NaAlVO4 (I-4)

This crystal was modelled from NaBTiO4 (I-4; itself a constructed crystal) by replacing Ti by V, then replacing B by Al.

How was it computed?
Our DFT code relaxed the cell in r2SCAN, with our DFT code's soft PAW datasets, plane waves to 500 eV, Gaussian smearing of 0.1 eV. A copy was also relaxed with the hybrid HSE06 (our DFT code) and PBEsol (our DFT code).

Computing times, on virtual CPUs of a shared AMD EPYC server
Method | k-points | One run
r2SCAN (our DFT code) | 10×10×10 | 2.7 min on 1 CPU
PBEsol (our DFT code) | 10×10×10 | 89 s on 1 CPU
OFR2 (VASP) | 10×10×10 | not given
r2SCAN+D3(BJ) (our DFT code) | 10×10×10 | 96 s on 1 CPU
HSE06 (our DFT code) | 8×8×8 | 2.1 min on 8 CPUs
HSE06 (VASP) | 6×6×6 | not given
PBEsol+DMFT (w2dynamics) | 8×8×8 | not given
One run is the wall time to compute the 7-atom cell from scratch, at fixed geometry with those k-points, plus any analysis of its bands, orbitals and charges, which differs between methods. DMFT's k-points and times are for primitive cells, which can have fewer atoms, and one run covers its bands and all the iterations of its loop.

The density of states is a broadened average over interpolated bands, and can be 20% or more from the value at the Fermi level itself. Bulk NaAlVO4 was computed with parallel spins. At its relaxed geometry under PBEsol, the lower of two antiparallel starts ends about 15 meV per magnetic atom higher, and no other order was tried.

Where are the atoms?
{"space_group": "I-4 (No. 82)", "abc_angstrom": [5.169, 5.169, 7.564], "angles": [90, 90, 90], "sites": [["Al", "2d", 0.5, 0, 0.25], ["O", "8g", 0.355, 0.2376, 0.118], ["Na", "2a", 0, 0, 0], ["V", "2b", 0, 0, 0.5]]}

What does the calculation predict?
Property | r2SCAN | HSE06 | PBEsol
Band gap (eV) | 0.39 | 2.56 | 0.00
Formation energy (eV/atom) | −2.651 | −2.603 | −2.418
Spin moment per atom (μB) | 0.14 | 0.14 | 0.14
Volume per atom (Å³) | 14.43 | 14.66 | 14.64
Bulk modulus (GPa) | n/a | n/a | 43
Density of states at E_F (states/eV per atom) | n/a | n/a | 0.65

In r2SCAN the valence edge is mainly V d and O p; the conduction edge is mainly V d. The Bethe-Salpeter method HSE06+BSE in the program VASP has no result, as its attraction between an electron and a hole came out nearly as large as the gap, or larger. Dynamical mean-field theory (PBEsol+DMFT in w2dynamics; U = 5.8 eV and J = 0.64 eV on V d; a static U of 8 eV on O p) describes the paramagnet at 600 K. Such results depend on U and J, and a gap is typically 0.6 eV off. The paramagnet is an insulator, whose states are 78% V d just below the gap and 80% just above. It has a gap of about 0.4 eV and unscreened d moments of up to 1.0 μB.

What is known of its stability?
At 0 K, r2SCAN finds no imaginary vibration at the zone centre.